Relaxed point defects in TaLiCu2O4 (C2/c)

Each is one defect in a periodic cell, named by the atoms that it adds and removes. Nearby atoms may have rearranged, and its site needn't be the most stable one. Unless it was free, the lattice is the bulk crystal's, which may come from another functional.

Li in place of one Ta atom (Cu20Li11O40Ta9, charge -3, atomic moments summing to 1 μB), loosely relaxed in r2SCAN:
80
Lattice="-7.647 -3.08 4.9558 2.9039 -3.08 10.0118 -6.0659 9.24 -0.0334" pbc="T T T"
Cu -3.392 2.363 1.218
Li -6.451 6.956 1.209
O -1.73 2.344 1.747
O -1.746 -0.815 1.826
O -5.984 3.74 3.139
O -5.962 0.839 3.234
O -5.95 6.948 3.252
Li -1.143 2.217 3.546
Ta -1.122 -0.877 3.601
Cu -4.218 0.68 3.714
Ta -7.254 2.104 3.723
Cu -4.241 3.802 3.74
Li -7.281 5.482 3.71
Cu -10.248 6.918 3.69
Cu -4.196 6.87 3.721
O -8.59 0.875 4.105
O -2.494 3.92 4.217
O -8.505 7.006 4.196
O -2.49 0.649 4.327
O -8.527 3.769 4.287
O -6.771 2.454 5.616
O -12.754 5.365 5.601
O -6.724 -0.712 5.696
O -0.777 -0.693 5.715
O -6.705 5.322 5.783
Li -1.997 -2.268 6.144
Cu -11.018 2.348 6.146
Li -8.044 -2.139 6.2
Cu -5.06 -0.694 6.215
Li -8.052 0.535 6.212
Ta -1.945 0.935 6.209
Ta -8.031 4.066 6.207
Cu -4.935 5.438 6.207
Cu 0.981 -0.754 6.266
Cu -5.046 2.311 6.252
Li -1.977 3.858 6.317
Cu -11.073 5.434 6.259
O -3.282 2.203 6.66
O -9.301 5.37 6.676
O -3.293 -0.668 6.838
O -9.292 2.46 6.776
O -3.18 5.475 6.762
O -7.542 3.746 8.116
O -1.533 0.661 8.17
O -7.592 -2.453 8.29
O -1.452 -2.244 8.327
O -7.516 0.855 8.297
Cu 0.332 -2.317 8.705
Ta -2.767 -0.973 8.725
Cu -5.753 0.682 8.668
Ta -8.846 2.099 8.691
Li -2.716 2.402 8.692
Cu -5.791 3.787 8.709
Li -8.817 5.384 8.729
Cu -5.856 -2.319 8.762
Cu 0.199 0.696 8.793
Ta -2.802 5.293 8.874
O 2.071 -2.452 9.165
O -4.077 -2.245 9.166
O -10.086 3.75 9.248
O -4.037 3.875 9.183
O -4.03 0.648 9.32
O -8.331 2.449 10.582
O -2.278 -0.674 10.656
O -2.301 -3.915 10.775
O -8.325 -0.829 10.778
O -2.231 2.22 10.784
Cu -0.536 -3.874 11.21
Li -3.56 -2.347 11.228
Cu -6.557 -0.722 11.185
Ta -3.539 0.957 11.226
Cu -6.61 2.408 11.235
Ta -9.673 4.017 11.215
O -4.887 -3.905 11.619
O -4.848 2.226 11.651
O -4.818 -0.658 11.803
O -9.09 3.757 13.091
O -9.131 0.87 13.197
Cu -7.381 0.793 13.686
Li -4.396 -3.94 13.922

Cu in place of one O atom (Cu21Li10O39Ta10, charge +1), loosely relaxed in r2SCAN:
80
Lattice="-7.647 -3.08 4.9558 2.9039 -3.08 10.0118 -6.0659 9.24 -0.0334" pbc="T T T"
O -5.128 5.356 0.844
Li -6.463 6.908 1.22
Cu -3.578 2.132 1.351
O -1.789 2.137 1.676
O -1.648 -0.703 1.82
O -5.875 3.692 3.161
O -5.962 0.789 3.302
O -5.918 6.993 3.335
Cu -4.048 3.773 3.62
Cu -4.189 0.664 3.694
Ta -7.197 2.125 3.73
Li -7.211 5.401 3.737
Cu -10.331 6.894 3.724
Ta -1.191 -0.996 3.759
Li -1.252 2.181 3.754
O -2.233 3.916 4.032
O -8.583 0.872 4.092
O -8.56 6.966 4.142
O -2.454 0.638 4.321
O -8.489 3.765 4.293
O -12.848 5.508 5.6
O -0.729 -0.677 5.678
O -6.762 2.451 5.655
O -6.772 -0.797 5.797
O -6.743 5.351 5.805
Li -9.113 0.772 5.901
Cu -4.948 -0.832 6.101
Ta -8.062 -2.168 6.204
Ta -1.973 0.963 6.246
Cu -5.007 2.44 6.243
Ta -8.073 4.092 6.199
Cu -11.115 5.465 6.235
Cu -4.981 5.454 6.231
Li -1.952 -2.285 6.294
Cu 1.005 -0.733 6.296
Cu -11.059 2.518 6.36
O -3.246 2.287 6.632
O -9.351 5.375 6.662
O -3.254 -0.66 6.802
O -3.229 5.477 6.801
O -9.263 2.442 6.861
Cu -6.809 0.706 7.105
O -7.597 -2.425 8.124
O -7.551 3.824 8.142
O -1.546 0.684 8.167
O -1.495 -2.189 8.349
Cu 0.247 0.746 8.563
Cu -5.861 -2.382 8.735
Cu 0.278 -2.327 8.737
Ta -2.852 -0.938 8.74
Li -2.736 2.319 8.748
Cu -5.799 3.727 8.734
Cu -11.787 3.753 8.683
Ta -2.754 5.188 8.721
Li -8.809 5.435 8.729
Ta -8.559 2.147 8.757
Cu -5.981 1.093 9.138
O -4.107 -2.262 9.175
O -4.039 3.892 9.169
O 2.027 -2.427 9.34
O -10.032 3.692 9.274
O -4.047 0.685 9.369
O -8.309 -0.848 10.734
O -2.352 -0.704 10.676
O -8.335 2.406 10.682
O -2.264 -3.93 10.819
Li -3.597 -2.315 11.228
Cu -6.557 -0.669 11.207
Li -9.597 0.76 11.164
Ta -9.663 4.051 11.185
Cu -0.507 -3.794 11.265
Ta -3.507 0.964 11.257
Cu -6.589 2.299 11.268
O -4.875 -3.893 11.671
O -4.824 2.244 11.717
O -4.823 -0.627 11.854
O -9.164 3.745 13.114
O -9.086 0.835 13.266
Li -4.391 -3.829 13.711
Cu -7.318 0.745 13.672

Cu in place of one O atom (Cu21Li10O39Ta10, charge +3), loosely relaxed in r2SCAN:
80
Lattice="-7.647 -3.08 4.9558 2.9039 -3.08 10.0118 -6.0659 9.24 -0.0334" pbc="T T T"
O -5.165 5.363 0.831
Ta -0.622 0.967 0.947
Cu -3.552 2.282 1.188
Li -6.43 6.936 1.248
O -1.785 2.241 1.714
O -1.575 -0.541 1.937
O -5.995 3.787 3.179
O -5.951 0.835 3.337
O -6.085 7.001 3.334
Li -1.574 2.367 3.649
Cu -10.417 6.88 3.715
Ta -1.457 -1.151 3.843
Cu -4.189 0.649 3.756
Ta -7.249 2.131 3.779
Cu -4.272 3.91 3.792
Li -7.266 5.3 3.76
Cu -4.361 6.632 3.795
O -8.559 0.831 4.185
O -2.498 3.964 4.191
O -2.411 0.617 4.287
O -8.538 3.741 4.322
O -8.69 6.751 4.262
O -12.968 5.556 5.561
O -0.791 -0.81 5.661
O -6.758 2.459 5.679
O -6.836 -0.936 5.841
O -6.811 5.336 5.88
Cu -11.178 5.388 6.004
Li -2.238 3.964 6.133
Cu 0.975 -0.782 6.25
Cu -5.054 -0.656 6.155
Li -8.085 0.741 6.244
Ta -1.857 0.94 6.245
Cu -11.063 2.393 6.245
Cu -4.963 2.389 6.185
Ta -8.111 4.031 6.232
Cu -5.037 5.488 6.23
Li -2.058 -2.376 6.361
O -3.146 2.259 6.506
O -9.457 5.305 6.65
O -3.28 -0.548 6.725
O -9.313 2.412 6.822
O -3.274 5.53 6.797
O -1.534 0.671 8.163
O -7.549 0.771 8.221
O -7.558 3.73 8.164
O -1.651 -2.147 8.328
Cu -4.5 -3.739 8.503
Cu 0.167 -2.114 8.595
Ta -3.003 -0.856 8.681
Cu 0.235 0.743 8.731
Cu -5.777 0.9 8.653
Ta -8.759 2.094 8.717
Cu -5.772 3.652 8.657
Ta -2.695 5.164 8.67
Li -2.736 2.325 8.757
O -4.566 -1.913 8.971
Li -7.9 5.387 9.03
O 1.924 -2.317 9.135
O -4.042 3.944 9.09
O -4.042 0.812 9.297
O -10.196 3.722 9.264
Cu -6.363 -1.647 9.473
O -8.028 -1.167 10.382
O -2.413 -0.685 10.601
O -8.394 2.46 10.632
O -2.233 -3.899 10.904
Cu -6.643 2.352 11.213
Ta -9.693 4.082 11.169
Ta -3.569 0.995 11.27
Li -3.449 -2.267 11.382
Cu -0.509 -3.689 11.511
O -4.888 -3.837 11.615
Cu -6.682 -0.666 11.623
O -4.884 2.277 11.663
O -4.827 -0.597 11.896
O -9.104 0.776 13.139
O -9.238 3.789 13.104
Li -4.338 -3.772 13.644
Cu -7.372 0.734 13.708

Cu in place of one O atom (Cu21Li10O39Ta10, charge -1), loosely relaxed in r2SCAN:
80
Lattice="-7.647 -3.08 4.9558 2.9039 -3.08 10.0118 -6.0659 9.24 -0.0334" pbc="T T T"
Cu -3.443 2.316 1.107
Li -6.503 6.919 1.181
O -1.691 2.188 1.549
O -1.624 -0.715 1.821
O -5.933 3.733 3.108
O -5.934 0.823 3.302
O -5.886 7.022 3.316
Li -1.74 2.049 3.423
Cu -4.142 6.381 3.536
Ta -7.204 2.144 3.684
Cu -4.099 4.009 3.658
Li -7.309 5.389 3.698
Ta -1.125 -0.987 3.75
Cu -4.207 0.558 3.75
Cu -10.291 6.889 3.767
O -8.505 0.845 4.124
O -2.185 3.687 4.175
O -8.508 6.966 4.158
O -8.492 3.734 4.282
O -2.47 0.598 4.35
O -6.716 2.437 5.606
O -12.855 5.467 5.565
O -6.749 -0.817 5.725
O -0.672 -0.65 5.676
O -6.712 5.338 5.766
Cu -4.902 5.411 6.01
Li -8.082 0.717 6.089
Cu -11.078 5.332 6.059
Li -1.982 -2.327 6.238
Ta -7.958 -2.173 6.196
Ta -7.957 4.02 6.219
Cu -5.031 -0.602 6.317
Ta -1.95 0.944 6.265
Cu -11.047 2.297 6.336
Cu -5.021 2.335 6.312
O -9.342 5.249 6.579
O -9.173 2.257 6.684
O -3.242 2.251 6.667
O -3.232 -0.643 6.789
O -3.222 5.527 6.775
O -7.614 -2.396 8.11
O -1.447 0.657 8.147
O -7.681 3.73 8.146
O -1.509 -2.23 8.304
Cu -5.608 0.979 8.429
Ta -9.348 2.354 8.62
Cu 0.265 -2.279 8.744
Ta -2.838 -0.943 8.736
Cu 0.299 0.672 8.718
Cu -5.9 3.569 8.707
Ta -2.837 5.191 8.674
Li -8.86 5.472 8.709
Cu -5.976 -1.477 8.759
Li -2.642 2.317 8.782
O -4.178 -2.155 9.139
O -4.123 3.901 9.096
O 2.017 -2.45 9.326
Cu -7.571 0.387 9.338
O -3.853 0.768 9.269
O -10.081 4.077 9.36
O -8.485 2.473 10.552
O -2.307 -0.688 10.656
O -8.301 -0.813 10.837
O -2.248 2.309 10.804
O -2.229 -3.768 10.87
Cu -6.654 2.262 10.945
Li -3.585 -2.283 11.213
Li -9.583 0.773 11.202
Ta -3.519 0.983 11.213
Cu -6.615 -3.784 11.348
Cu -0.478 -3.733 11.313
Cu -6.514 -0.81 11.258
Ta -9.537 4.126 11.251
O -4.908 2.199 11.586
O -4.844 -3.9 11.747
O -4.763 -0.677 11.778
O -9.128 3.741 13.17
O -9.116 0.855 13.265
Li -4.364 -3.814 13.733
Cu -7.356 0.732 13.744

Cu in place of one O atom (Cu21Li10O39Ta10, charge -3), loosely relaxed in r2SCAN:
80
Lattice="-7.647 -3.08 4.9558 2.9039 -3.08 10.0118 -6.0659 9.24 -0.0334" pbc="T T T"
O -5.063 5.349 0.843
Li -6.457 6.901 1.206
Cu -3.543 2.034 1.294
O -1.762 2.084 1.664
O -1.638 -0.744 1.826
O -5.766 3.691 3.141
O -5.944 0.796 3.282
O -5.902 6.908 3.354
Cu -4.159 0.627 3.642
Cu -3.94 3.903 3.578
Ta -7.164 2.162 3.742
Li -1.328 2.23 3.69
Li -7.27 5.401 3.723
Cu -4.126 6.65 3.738
Cu -10.332 6.848 3.673
Ta -1.124 -1.024 3.772
O -8.546 0.876 4.1
O -8.566 6.98 4.112
O -8.505 3.785 4.248
O -2.415 0.63 4.286
O -6.649 2.64 5.539
O -6.686 -0.937 5.593
O -12.845 5.455 5.578
O -0.725 -0.698 5.687
O -6.765 5.435 5.769
Li -9.048 0.756 5.918
Cu -11.063 5.402 6.032
Cu -4.928 -0.805 6.081
Ta -7.997 4.059 6.196
Cu -5.007 5.588 6.18
Li -2 -2.309 6.268
Ta -7.974 -2.201 6.252
Ta -2.056 0.963 6.252
Cu 0.989 -0.83 6.355
Cu -10.992 2.508 6.383
O -3.397 2.188 6.626
O -9.343 5.363 6.577
O -3.243 -0.72 6.795
O -9.173 2.416 6.78
O -3.274 5.478 6.781
Cu -5.306 1.972 6.898
Cu -6.998 0.279 7.221
O -7.509 -2.618 8.099
O -7.585 3.905 8.113
O -1.521 0.634 8.16
O -1.533 -2.234 8.362
Cu 0.272 0.691 8.582
Li -8.925 5.381 8.62
Ta -8.308 2.062 8.713
Ta -2.808 5.194 8.686
Cu 0.241 -2.308 8.793
Cu -6.059 -1.419 8.816
Ta -2.891 -0.97 8.755
Li -2.678 2.303 8.783
Cu -5.846 3.347 8.912
O -9.791 0.819 9.015
O -4.229 -2.2 9.134
Cu -5.949 0.985 9.106
O -10.013 3.669 9.244
O -4.082 3.949 9.177
O 1.997 -2.445 9.371
O -3.906 0.721 9.371
O -2.339 -0.771 10.688
O -2.262 -3.896 10.778
O -8.379 2.413 10.758
O -8.38 -0.862 10.961
Cu -6.548 -0.417 11.04
Li -9.599 0.777 11.104
Cu -6.534 2.232 11.149
Ta -9.589 4.005 11.125
Li -3.661 -2.33 11.22
Cu -0.497 -3.81 11.256
Ta -3.472 0.96 11.268
O -4.869 -3.956 11.635
O -4.75 2.25 11.764
O -4.78 -0.58 11.872
O -9.188 3.748 13.104
O -9.133 0.827 13.257
Cu -7.337 0.814 13.626
Li -4.37 -3.846 13.67

Cu in place of one O atom (Cu21Li10O39Ta10, charge +2, atomic moments summing to 0.8 μB), loosely relaxed in r2SCAN:
80
Lattice="-7.647 -3.08 4.9558 2.9039 -3.08 10.0118 -6.0659 9.24 -0.0334" pbc="T T T"
O -5.134 5.359 0.828
Li -6.473 6.896 1.227
Cu -3.581 2.129 1.359
O -1.792 2.138 1.701
O -1.648 -0.714 1.834
O -5.888 3.687 3.158
O -5.97 0.786 3.323
O -5.908 6.982 3.334
Cu -4.067 3.729 3.618
Cu -4.197 0.655 3.709
Ta -7.219 2.123 3.706
Li -1.324 2.151 3.733
Li -7.203 5.395 3.726
Cu -10.317 6.892 3.742
Ta -1.173 -1.005 3.778
O -2.254 3.903 4.025
O -8.588 0.864 4.098
O -8.546 6.958 4.152
O -2.462 0.623 4.331
O -8.486 3.76 4.288
O -12.853 5.501 5.605
O -0.722 -0.674 5.693
O -6.751 2.461 5.66
O -6.735 5.346 5.805
O -6.779 -0.816 5.873
Li -9.13 0.759 5.9
Ta -8.083 -2.189 6.22
Cu -4.962 -0.854 6.175
Ta -1.966 0.968 6.245
Cu -4.966 2.539 6.184
Ta -8.084 4.112 6.186
Cu -4.975 5.444 6.243
Li -1.945 -2.273 6.299
Cu 1.01 -0.724 6.309
Cu -11.061 2.528 6.316
Cu -11.127 5.445 6.26
O -3.227 2.309 6.619
O -9.356 5.38 6.675
O -3.249 -0.653 6.802
O -9.273 2.446 6.845
O -3.223 5.485 6.811
Cu -6.72 0.863 6.934
O -7.601 -2.426 8.14
O -7.543 3.81 8.122
O -1.549 0.692 8.167
O -1.488 -2.187 8.347
Cu 0.24 0.752 8.57
Cu -5.86 -2.391 8.742
Cu 0.285 -2.317 8.74
Ta -2.848 -0.94 8.737
Li -2.734 2.311 8.75
Cu -5.8 3.7 8.703
Cu -11.774 3.755 8.663
Ta -2.765 5.177 8.735
Li -8.789 5.458 8.738
Ta -8.673 2.212 8.775
Cu -5.96 1.117 9.107
O -4.103 -2.265 9.168
O -4.05 3.877 9.171
O 2.033 -2.423 9.345
O -10.018 3.676 9.278
O -4.051 0.68 9.361
O -8.305 -0.841 10.705
O -2.352 -0.707 10.676
O -8.338 2.399 10.694
O -2.255 -3.926 10.816
Li -3.596 -2.316 11.214
Cu -6.556 -0.679 11.171
Li -9.578 0.751 11.185
Ta -9.632 4.056 11.238
Cu -0.501 -3.797 11.27
Ta -3.495 0.959 11.251
Cu -6.593 2.273 11.258
O -4.868 -3.907 11.659
O -4.831 2.223 11.704
O -4.829 -0.643 11.84
O -9.156 3.752 13.139
O -9.085 0.844 13.274
Li -4.394 -3.831 13.732
Cu -7.321 0.735 13.684

Cu in place of one O atom (Cu21Li10O39Ta10, charge +4, atomic moments summing to 1 μB), loosely relaxed in r2SCAN:
80
Lattice="-7.647 -3.08 4.9558 2.9039 -3.08 10.0118 -6.0659 9.24 -0.0334" pbc="T T T"
O -5.163 5.358 0.833
Ta -0.629 0.964 0.938
Cu -3.565 2.271 1.185
Li -6.425 6.944 1.242
O -1.795 2.24 1.695
O -1.571 -0.539 1.938
O -6.002 3.786 3.184
O -5.945 0.832 3.336
O -6.074 7.009 3.342
Li -1.582 2.378 3.628
Cu -4.177 0.672 3.743
Cu -10.421 6.875 3.721
Ta -1.456 -1.152 3.84
Ta -7.235 2.127 3.783
Cu -4.282 3.909 3.795
Li -7.261 5.297 3.768
Cu -4.345 6.669 3.8
O -8.562 0.837 4.164
O -2.511 3.97 4.186
O -2.401 0.624 4.287
O -8.539 3.747 4.326
O -8.693 6.751 4.263
O -12.974 5.555 5.546
O -0.788 -0.801 5.656
O -6.763 2.459 5.686
O -6.84 -0.939 5.848
O -6.815 5.334 5.891
Cu -11.177 5.384 5.961
Cu -5.055 -0.677 6.147
Li -2.216 3.961 6.135
Cu 0.975 -0.807 6.239
Li -8.087 0.732 6.241
Ta -1.875 0.937 6.245
Cu -11.061 2.372 6.238
Cu -4.963 2.409 6.167
Ta -8.11 4.026 6.23
Cu -5.037 5.484 6.229
Li -2.043 -2.377 6.364
O -3.154 2.26 6.506
O -3.291 -0.555 6.73
O -9.474 5.304 6.673
O -9.314 2.41 6.816
O -3.271 5.524 6.785
O -1.543 0.659 8.164
O -7.562 0.752 8.234
O -7.549 3.713 8.156
O -1.665 -2.159 8.34
Cu -4.419 -3.713 8.445
Cu 0.155 -2.113 8.604
Cu -5.759 3.624 8.626
Ta -3 -0.853 8.685
Cu 0.228 0.725 8.738
Cu -5.798 0.879 8.682
Ta -8.77 2.09 8.712
Ta -2.705 5.159 8.657
Li -2.746 2.321 8.753
O -4.598 -1.91 8.974
Li -7.844 5.361 9.048
O 1.919 -2.32 9.121
O -4.041 3.928 9.081
O -4.057 0.806 9.301
O -10.179 3.739 9.252
Cu -6.347 -1.607 9.56
O -8.02 -1.144 10.446
O -2.428 -0.69 10.601
O -8.392 2.449 10.627
O -2.221 -3.91 10.91
Cu -6.643 2.34 11.207
Ta -9.678 4.072 11.172
Ta -3.571 1 11.275
Li -3.457 -2.278 11.381
Cu -0.503 -3.677 11.516
O -4.885 -3.842 11.576
Cu -6.691 -0.568 11.665
O -4.887 2.282 11.662
O -4.837 -0.59 11.903
O -9.095 0.779 13.141
O -9.239 3.787 13.106
Li -4.353 -3.772 13.627
Cu -7.374 0.76 13.734

Cu in place of one O atom (Cu21Li10O39Ta10, charge -2, atomic moments summing to 0.7 μB), loosely relaxed in r2SCAN:
80
Lattice="-7.647 -3.08 4.9558 2.9039 -3.08 10.0118 -6.0659 9.24 -0.0334" pbc="T T T"
O -5.062 5.359 0.838
Li -6.466 6.903 1.194
Cu -3.544 2.045 1.298
O -1.762 2.093 1.662
O -1.634 -0.737 1.818
O -5.792 3.684 3.162
O -5.946 0.797 3.282
O -5.9 6.915 3.349
Cu -4.162 0.622 3.635
Cu -3.962 3.907 3.594
Ta -7.168 2.151 3.75
Li -1.358 2.239 3.69
Li -7.273 5.398 3.716
Cu -4.125 6.648 3.739
Cu -10.328 6.852 3.676
Ta -1.124 -1.021 3.764
O -8.556 0.875 4.089
O -8.56 6.978 4.104
O -2.424 0.627 4.289
O -8.495 3.776 4.26
O -6.702 -0.9 5.612
O -6.68 2.568 5.583
O -12.842 5.467 5.573
O -0.725 -0.698 5.683
O -6.754 5.413 5.766
Li -9.065 0.757 5.908
Cu -11.064 5.403 6.041
Cu -4.932 -0.814 6.08
Ta -7.986 -2.2 6.238
Ta -2.03 0.963 6.24
Ta -8.003 4.065 6.204
Cu -4.995 5.577 6.164
Li -1.993 -2.309 6.267
Cu 0.986 -0.835 6.36
Cu -10.993 2.512 6.386
O -3.369 2.187 6.629
O -9.344 5.362 6.589
O -3.242 -0.705 6.786
O -9.179 2.409 6.8
O -3.264 5.477 6.776
Cu -5.272 2.02 6.857
Cu -6.988 0.281 7.245
O -7.523 -2.584 8.1
O -7.577 3.909 8.114
O -1.525 0.65 8.151
O -1.533 -2.22 8.363
Cu 0.268 0.688 8.568
Li -8.915 5.391 8.631
Ta -2.891 -0.959 8.745
Ta -8.353 2.097 8.727
Ta -2.798 5.19 8.684
Cu 0.244 -2.3 8.786
Cu -6.023 -1.451 8.779
Li -2.683 2.306 8.778
Cu -5.85 3.344 8.922
O -9.812 0.831 9.027
O -4.223 -2.193 9.143
Cu -5.943 0.988 9.122
O -10.004 3.66 9.241
O -4.084 3.952 9.16
O 2.002 -2.443 9.362
O -3.93 0.721 9.383
O -2.336 -0.758 10.683
O -8.36 2.402 10.75
O -2.262 -3.911 10.787
O -8.352 -0.852 10.867
Cu -6.541 -0.533 11.132
Li -9.601 0.774 11.105
Ta -9.609 4.011 11.132
Li -3.652 -2.327 11.219
Cu -6.536 2.256 11.179
Cu -0.496 -3.802 11.253
Ta -3.442 0.957 11.275
O -4.871 -3.947 11.637
O -4.757 2.227 11.74
O -4.79 -0.593 11.862
O -9.179 3.744 13.097
O -9.122 0.823 13.252
Cu -7.332 0.806 13.645
Li -4.367 -3.847 13.673

Cu in place of one O atom (Cu21Li10O39Ta10, charge -4, atomic moments summing to 0.7 μB), loosely relaxed in r2SCAN:
80
Lattice="-7.647 -3.08 4.9558 2.9039 -3.08 10.0118 -6.0659 9.24 -0.0334" pbc="T T T"
O -5.065 5.336 0.848
Li -6.458 6.905 1.205
Cu -3.581 1.99 1.281
O -1.819 2.061 1.655
O -1.638 -0.746 1.836
O -5.772 3.693 3.14
O -5.945 0.797 3.281
O -5.899 6.914 3.35
Cu -4.161 0.623 3.645
Cu -3.956 3.941 3.611
Ta -7.166 2.161 3.746
Li -1.327 2.256 3.691
Li -7.275 5.409 3.727
Cu -4.125 6.637 3.747
Cu -10.33 6.865 3.7
Ta -1.115 -1.015 3.772
O -8.547 0.88 4.122
O -8.558 6.989 4.123
O -8.516 3.782 4.238
O -2.415 0.637 4.289
O -6.645 2.659 5.533
O -6.689 -0.942 5.562
O -12.847 5.47 5.584
O -0.713 -0.688 5.688
O -6.777 5.446 5.75
Li -9.038 0.746 5.956
Cu -11.062 5.433 6.023
Cu -4.953 -0.76 6.13
Ta -8.004 4.065 6.19
Cu -5.017 5.6 6.161
Li -1.997 -2.302 6.268
Ta -7.984 -2.171 6.268
Ta -2.055 0.965 6.254
Cu 0.999 -0.833 6.373
Cu -11 2.505 6.397
O -3.389 2.2 6.624
O -9.345 5.372 6.576
O -3.234 -0.72 6.79
O -9.18 2.425 6.78
O -3.293 5.493 6.79
Cu -5.304 1.913 6.886
Cu -7.004 0.261 7.225
O -7.5 -2.613 8.113
O -7.576 3.906 8.087
O -1.512 0.636 8.159
O -1.525 -2.221 8.344
Cu 0.281 0.677 8.582
Li -8.903 5.383 8.63
Ta -8.296 2.059 8.711
Ta -2.821 5.212 8.698
Cu 0.254 -2.265 8.761
Cu -6.009 -1.437 8.791
Ta -2.899 -0.973 8.751
Li -2.672 2.312 8.788
Cu -5.839 3.304 8.936
O -9.804 0.829 9.027
O -4.184 -2.253 9.135
Cu -5.935 0.961 9.088
O -10.007 3.68 9.237
O -4.079 3.949 9.18
O 1.998 -2.436 9.359
O -3.882 0.732 9.364
O -2.363 -0.779 10.685
O -2.255 -3.904 10.767
O -8.408 2.394 10.769
O -8.38 -0.859 10.956
Cu -6.542 -0.429 11.001
Li -9.614 0.77 11.107
Cu -6.527 2.205 11.105
Ta -9.579 3.989 11.124
Li -3.66 -2.352 11.214
Cu -0.493 -3.837 11.258
Ta -3.497 0.957 11.272
O -4.854 -3.955 11.646
O -4.742 2.262 11.791
O -4.782 -0.589 11.873
O -9.176 3.744 13.107
O -9.143 0.84 13.256
Cu -7.345 0.82 13.613
Li -4.369 -3.852 13.666

Cu in place of one Ta atom (Cu21Li10O40Ta9, charge -4), loosely relaxed in r2SCAN:
80
Lattice="-7.647 -3.08 4.9558 2.9039 -3.08 10.0118 -6.0659 9.24 -0.0334" pbc="T T T"
Li -6.442 6.96 1.211
Cu -3.455 2.425 1.279
O -1.754 -0.821 1.831
O -1.774 2.378 1.79
O -5.997 3.746 3.132
O -5.967 0.852 3.195
O -5.948 6.97 3.254
Ta -1.145 -0.874 3.616
Li -1.192 2.237 3.58
Cu -4.217 0.721 3.702
Ta -7.249 2.106 3.714
Cu -4.217 3.751 3.668
Li -7.266 5.484 3.718
Cu -10.242 6.925 3.715
Cu -4.196 6.884 3.724
O -8.583 0.87 4.097
O -2.491 3.927 4.24
O -8.488 6.995 4.218
O -2.49 0.642 4.346
O -8.536 3.77 4.287
O -6.775 2.446 5.61
O -12.733 5.366 5.59
O -6.695 -0.7 5.656
O -0.778 -0.706 5.741
O -6.697 5.307 5.78
Cu -11.02 2.235 6.146
Li -1.973 -2.275 6.172
Cu -8.049 -2.015 6.222
Cu -5.031 -0.677 6.222
Li -8.05 0.508 6.204
Ta -1.943 0.923 6.23
Ta -8.029 4.053 6.203
Cu -4.929 5.441 6.209
Cu -11.05 5.468 6.237
Cu 0.986 -0.769 6.272
Cu -5.056 2.22 6.258
Li -1.989 3.844 6.307
O -3.284 2.188 6.68
O -9.289 5.366 6.68
O -3.163 5.459 6.738
O -3.272 -0.67 6.849
O -9.296 2.462 6.778
O -7.532 3.741 8.113
O -1.53 0.663 8.193
O -1.465 -2.25 8.311
O -7.523 0.845 8.295
O -7.588 -2.447 8.4
Cu 0.329 -2.323 8.616
Cu -5.742 0.642 8.585
Ta -2.772 -0.972 8.731
Ta -8.846 2.093 8.685
Li -2.731 2.398 8.693
Cu -5.785 3.803 8.711
Li -8.813 5.385 8.724
Cu -5.849 -2.308 8.843
Cu 0.185 0.682 8.877
Ta -2.787 5.297 8.856
O 2.069 -2.452 9.059
O -4.062 -2.262 9.192
O -10.084 3.75 9.238
O -4.03 3.89 9.186
O -4.041 0.654 9.31
O -8.32 2.456 10.572
O -2.318 -0.671 10.66
O -2.301 -3.918 10.76
O -8.34 -0.82 10.789
O -2.247 2.227 10.773
Cu -0.54 -3.872 11.207
Li -3.56 -2.346 11.22
Cu -6.569 -0.719 11.174
Ta -3.552 0.959 11.218
Cu -6.607 2.433 11.239
Ta -9.668 4.01 11.205
O -4.878 -3.908 11.617
O -4.85 2.239 11.655
O -4.838 -0.648 11.797
O -9.075 3.745 13.074
O -9.137 0.86 13.182
Cu -7.385 0.794 13.676
Li -4.36 -3.92 13.89

Cu in place of one Ta atom (Cu21Li10O40Ta9, charge -3, atomic moments summing to 1 μB), loosely relaxed in r2SCAN:
80
Lattice="-7.647 -3.08 4.9558 2.9039 -3.08 10.0118 -6.0659 9.24 -0.0334" pbc="T T T"
Cu -3.377 2.288 1.202
Li -6.443 6.977 1.211
O -1.675 -0.677 1.828
O -1.689 2.275 1.763
O -5.983 3.742 3.144
O -5.971 0.832 3.232
O -5.945 6.974 3.252
Li -1.16 2.236 3.598
Ta -1.121 -0.872 3.667
Cu -4.214 0.696 3.689
Ta -7.259 2.102 3.711
Li -7.266 5.483 3.71
Cu -10.242 6.904 3.669
Cu -4.188 6.871 3.716
Cu -4.241 3.792 3.753
O -2.483 3.912 4.202
O -8.497 7.006 4.174
O -2.501 0.645 4.35
O -8.526 3.76 4.275
O -6.779 2.434 5.612
O -12.822 5.502 5.597
O -6.779 -0.799 5.689
O -0.8 -0.713 5.755
O -6.707 5.312 5.775
Cu -11.014 2.332 6.141
Li -2.026 -2.277 6.16
Cu -8.054 -2.15 6.204
Li -8.054 0.516 6.207
Ta -1.975 0.933 6.232
Ta -8.035 4.054 6.196
Cu -4.927 5.432 6.178
Cu -11.098 5.517 6.206
Cu -5.104 -0.781 6.288
Cu 0.976 -0.775 6.282
Cu -5.055 2.316 6.259
Li -1.973 3.846 6.309
O -9.331 5.343 6.639
O -3.293 2.216 6.685
O -3.158 5.454 6.724
O -9.286 2.434 6.766
O -3.323 -0.66 6.86
O -7.544 3.744 8.106
O -1.538 0.66 8.185
O -1.492 -2.262 8.284
O -7.512 0.84 8.292
O -7.569 -2.447 8.469
Cu 0.299 -2.299 8.586
Cu -5.744 0.651 8.647
Ta -2.771 -0.969 8.737
Ta -8.835 2.092 8.684
Li -2.732 2.404 8.71
Cu -5.798 3.792 8.717
Li -8.815 5.388 8.716
Cu 0.192 0.664 8.826
Ta -2.81 5.301 8.811
Cu -5.829 -2.289 8.879
O 2.042 -2.445 8.992
O -4.045 -2.265 9.219
O -10.074 3.747 9.232
O -4.041 3.899 9.188
O -4.03 0.655 9.334
O -8.314 2.443 10.572
O -2.265 -0.661 10.661
O -2.26 -3.928 10.78
O -8.341 -0.834 10.813
O -2.231 2.247 10.786
Cu -0.496 -3.792 11.23
Li -3.529 -2.348 11.234
Cu -6.562 -0.727 11.186
Ta -3.525 0.965 11.234
Cu -6.594 2.419 11.232
Ta -9.651 4.022 11.192
O -4.875 -3.911 11.594
O -4.831 2.248 11.654
O -4.819 -0.646 11.796
O -9.085 3.746 13.069
O -9.137 0.873 13.224
Cu -7.378 0.798 13.683
Li -4.383 -3.921 13.869
O -5.684 -2.22 14.11
